Relaxed structures: Na2MgSnSe4

In Na2MgSnSe4 at 1 GPa, every Sn atom was replaced by Ti, Ge or Pb. Each began in the structure of Na2MgSnSe4, and the atoms and the lattice relaxed at 1 GPa within its symmetry.

Na2MgSnSe4 (I-4), at 1 GPa, relaxed in HSE06 (our DFT code):
{"group": "I-4", "cell": {"a": 6.804, "c": 9.832}, "sites": [["Mg", "2b", 0, 0, 0.5], ["Na", "2a", 0, 0, 0], ["Na", "2d", 0, 0.5, 0.75], ["Se", "8g", 0.208, 0.2605, 0.3824], ["Sn", "2c", 0, 0.5, 0.25]]}

Na2MgSnSe4 (I-4), at 1 GPa, relaxed in BEEF-vdW (VASP):
{"group": "I-4", "cell": {"a": 6.817, "c": 10.155}, "sites": [["Mg", "2c", 0, 0.5, 0.25], ["Na", "2b", 0, 0, 0.5], ["Na", "2d", 0, 0.5, 0.75], ["Se", "8g", 0.2117, 0.7574, 0.1314], ["Sn", "2a", 0, 0, 0]]}

Na2MgSnSe4 (I-4), at 1 GPa, relaxed in optB86b-vdW (VASP) (doubtful: it relaxed to a cell whose proportions differ from the given one's by over 8%):
{"group": "I-4", "cell": {"a": 7.004, "c": 8.876}, "sites": [["Mg", "2b", 0, 0, 0.5], ["Na", "2a", 0, 0, 0], ["Na", "2d", 0, 0.5, 0.75], ["Se", "8g", 0.2101, 0.2616, 0.3902], ["Sn", "2c", 0, 0.5, 0.25]]}

Na2MgSnSe4 (I-4), at 1 GPa, relaxed in r2SCAN+rVV10 (our DFT code) (doubtful: it relaxed to a cell whose proportions differ from the given one's by over 8%):
{"group": "I-4", "cell": {"a": 6.938, "c": 8.958}, "sites": [["Mg", "2b", 0, 0, 0.5], ["Na", "2a", 0, 0, 0], ["Na", "2d", 0, 0.5, 0.75], ["Se", "8g", 0.2092, 0.2622, 0.3883], ["Sn", "2c", 0, 0.5, 0.25]]}

Na2MgSnSe4 (I-4), at 1 GPa, relaxed in LDA (CP2K) (doubtful: it relaxed to a cell whose proportions differ from the given one's by over 8%):
{"group": "I-4", "cell": {"a": 6.89, "c": 8.795}, "sites": [["Mg", "2b", 0, 0, 0.5], ["Na", "2a", 0, 0, 0], ["Na", "2d", 0, 0.5, 0.75], ["Se", "8g", 0.2113, 0.2647, 0.3899], ["Sn", "2c", 0, 0.5, 0.25]]}

Na2MgTiSe4 (I-4), at 1 GPa, relaxed in HSE06 (our DFT code):
{"group": "I-4", "cell": {"a": 6.531, "c": 10.478}, "sites": [["Mg", "2b", 0, 0, 0.5], ["Na", "2a", 0, 0, 0], ["Na", "2d", 0, 0.5, 0.75], ["Se", "8g", 0.1989, 0.2649, 0.3708], ["Ti", "2c", 0, 0.5, 0.25]]}

Na2MgTiSe4 (I-4), at 1 GPa, relaxed in PBEsol (our DFT code) (doubtful: it relaxed to a cell whose proportions differ from the given one's by over 8%):
{"group": "I-4", "cell": {"a": 6.676, "c": 9.611}, "sites": [["Mg", "2b", 0, 0, 0.5], ["Na", "2a", 0, 0, 0], ["Na", "2d", 0, 0.5, 0.75], ["Se", "8g", 0.2012, 0.2665, 0.3734], ["Ti", "2c", 0, 0.5, 0.25]]}

Na2MgTiSe4 (I-4), at 1 GPa, relaxed in r2SCAN (our DFT code):
{"group": "I-4", "cell": {"a": 6.558, "c": 10.3}, "sites": [["Mg", "2b", 0, 0, 0.5], ["Na", "2a", 0, 0, 0], ["Na", "2d", 0, 0.5, 0.75], ["Se", "8g", 0.2005, 0.2646, 0.3716], ["Ti", "2c", 0, 0.5, 0.25]]}

Na2MgTiSe4 (I-4), at 1 GPa, relaxed in r2SCAN+rVV10 (our DFT code) (doubtful: it relaxed to a cell whose proportions differ from the given one's by over 8%):
{"group": "I-4", "cell": {"a": 6.68, "c": 9.577}, "sites": [["Mg", "2b", 0, 0, 0.5], ["Na", "2a", 0, 0, 0], ["Na", "2d", 0, 0.5, 0.75], ["Se", "8g", 0.2023, 0.266, 0.374], ["Ti", "2c", 0, 0.5, 0.25]]}

Na2MgTiSe4 (I-4), at 1 GPa, relaxed in LDA (CP2K) (doubtful: it relaxed to a cell whose proportions differ from the given one's by over 8%):
{"group": "I-4", "cell": {"a": 6.613, "c": 9.447}, "sites": [["Mg", "2b", 0, 0, 0.5], ["Na", "2a", 0, 0, 0], ["Na", "2d", 0, 0.5, 0.75], ["Se", "8g", 0.206, 0.2668, 0.3727], ["Ti", "2c", 0, 0.5, 0.25]]}

Na2MgGeSe4 (I-4), at 1 GPa, relaxed in HSE06 (our DFT code):
{"group": "I-4", "cell": {"a": 6.789, "c": 9.237}, "sites": [["Ge", "2c", 0, 0.5, 0.25], ["Mg", "2b", 0, 0, 0.5], ["Na", "2a", 0, 0, 0], ["Na", "2d", 0, 0.5, 0.75], ["Se", "8g", 0.1943, 0.2761, 0.3815]]}

Na2MgGeSe4 (I-4), at 1 GPa, relaxed in PBEsol (our DFT code) (doubtful: it relaxed to a cell whose proportions differ from the given one's by over 8%):
{"group": "I-4", "cell": {"a": 6.956, "c": 8.376}, "sites": [["Ge", "2c", 0, 0.5, 0.25], ["Mg", "2b", 0, 0, 0.5], ["Na", "2a", 0, 0, 0], ["Na", "2d", 0, 0.5, 0.75], ["Se", "8g", 0.1922, 0.2809, 0.3934]]}

Na2MgGeSe4 (I-4), at 1 GPa, relaxed in r2SCAN (our DFT code):
{"group": "I-4", "cell": {"a": 6.854, "c": 8.902}, "sites": [["Ge", "2c", 0, 0.5, 0.25], ["Mg", "2a", 0, 0, 0], ["Na", "2b", 0, 0, 0.5], ["Na", "2d", 0, 0.5, 0.75], ["Se", "8g", 0.194, 0.7225, 0.1149]]}

Na2MgGeSe4 (I-4), at 1 GPa, relaxed in WC (GPAW) (doubtful: it relaxed to a cell whose proportions differ from the given one's by over 8%):
{"group": "I-4", "cell": {"a": 6.987, "c": 8.305}, "sites": [["Ge", "2c", 0, 0.5, 0.25], ["Mg", "2b", 0, 0, 0.5], ["Na", "2a", 0, 0, 0], ["Na", "2d", 0, 0.5, 0.75], ["Se", "8g", 0.1915, 0.2813, 0.395]]}

Na2MgGeSe4 (I-4), at 1 GPa, relaxed in optB86b-vdW (VASP) (doubtful: it relaxed to a cell whose proportions differ from the given one's by over 8%):
{"group": "I-4", "cell": {"a": 6.966, "c": 8.459}, "sites": [["Ge", "2c", 0, 0.5, 0.25], ["Mg", "2a", 0, 0, 0], ["Na", "2b", 0, 0, 0.5], ["Na", "2d", 0, 0.5, 0.75], ["Se", "8g", 0.1947, 0.7214, 0.1087]]}

Na2MgGeSe4 (I-4), at 1 GPa, relaxed in r2SCAN+rVV10 (our DFT code) (doubtful: it relaxed to a cell whose proportions differ from the given one's by over 8%):
{"group": "I-4", "cell": {"a": 6.896, "c": 8.551}, "sites": [["Ge", "2c", 0, 0.5, 0.25], ["Mg", "2a", 0, 0, 0], ["Na", "2b", 0, 0, 0.5], ["Na", "2d", 0, 0.5, 0.75], ["Se", "8g", 0.1939, 0.7208, 0.1109]]}

Na2MgGeSe4 (I-4), at 1 GPa, relaxed in LDA (CP2K) (doubtful: it relaxed to a cell whose proportions differ from the given one's by over 8%):
{"group": "I-4", "cell": {"a": 6.874, "c": 8.313}, "sites": [["Ge", "2c", 0, 0.5, 0.25], ["Mg", "2a", 0, 0, 0], ["Na", "2b", 0, 0, 0.5], ["Na", "2d", 0, 0.5, 0.75], ["Se", "8g", 0.1957, 0.7182, 0.1081]]}

Na2MgPbSe4 (I-4), at 1 GPa, relaxed in HSE06 (our DFT code):
{"group": "I-4", "cell": {"a": 6.877, "c": 9.838}, "sites": [["Mg", "2b", 0, 0, 0.5], ["Na", "2a", 0, 0, 0], ["Na", "2d", 0, 0.5, 0.75], ["Pb", "2c", 0, 0.5, 0.25], ["Se", "8g", 0.2137, 0.2545, 0.3863]]}

Na2MgPbSe4 (I-4), at 1 GPa, relaxed in PBEsol (our DFT code) (doubtful: it relaxed to a cell whose proportions differ from the given one's by over 8%):
{"group": "I-4", "cell": {"a": 7.041, "c": 8.869}, "sites": [["Mg", "2d", 0, 0.5, 0.75], ["Na", "2b", 0, 0, 0.5], ["Na", "2c", 0, 0.5, 0.25], ["Pb", "2a", 0, 0, 0], ["Se", "8g", 0.2144, 0.2434, 0.8542]]}

Na2MgPbSe4 (I-4), at 1 GPa, relaxed in r2SCAN (our DFT code):
{"group": "I-4", "cell": {"a": 6.974, "c": 9.349}, "sites": [["Mg", "2d", 0, 0.5, 0.75], ["Na", "2b", 0, 0, 0.5], ["Na", "2c", 0, 0.5, 0.25], ["Pb", "2a", 0, 0, 0], ["Se", "8g", 0.2148, 0.2457, 0.86]]}

Na2MgPbSe4 (I-4), at 1 GPa, relaxed in BEEF-vdW (VASP):
{"group": "I-4", "cell": {"a": 6.891, "c": 10.22}, "sites": [["Mg", "2d", 0, 0.5, 0.75], ["Na", "2a", 0, 0, 0], ["Na", "2c", 0, 0.5, 0.25], ["Pb", "2b", 0, 0, 0.5], ["Se", "8g", 0.2186, 0.2501, 0.6359]]}

Na2MgPbSe4 (I-4), at 1 GPa, relaxed in optB86b-vdW (VASP) (doubtful: it relaxed to a cell whose proportions differ from the given one's by over 8%):
{"group": "I-4", "cell": {"a": 7.074, "c": 8.881}, "sites": [["Mg", "2b", 0, 0, 0.5], ["Na", "2a", 0, 0, 0], ["Na", "2d", 0, 0.5, 0.75], ["Pb", "2c", 0, 0.5, 0.25], ["Se", "8g", 0.2168, 0.2542, 0.395]]}

Na2MgPbSe4 (I-4), at 1 GPa, relaxed in r2SCAN+rVV10 (our DFT code) (doubtful: it relaxed to a cell whose proportions differ from the given one's by over 8%):
{"group": "I-4", "cell": {"a": 7.013, "c": 8.944}, "sites": [["Mg", "2b", 0, 0, 0.5], ["Na", "2a", 0, 0, 0], ["Na", "2d", 0, 0.5, 0.75], ["Pb", "2c", 0, 0.5, 0.25], ["Se", "8g", 0.2156, 0.2553, 0.3929]]}

Na2MgPbSe4 (I-4), at 1 GPa, relaxed in LDA (CP2K) (doubtful: it relaxed to a cell whose proportions differ from the given one's by over 8%):
{"group": "I-4", "cell": {"a": 6.943, "c": 8.79}, "sites": [["Mg", "2b", 0, 0, 0.5], ["Na", "2a", 0, 0, 0], ["Na", "2d", 0, 0.5, 0.75], ["Pb", "2c", 0, 0.5, 0.25], ["Se", "8g", 0.2159, 0.2597, 0.394]]}
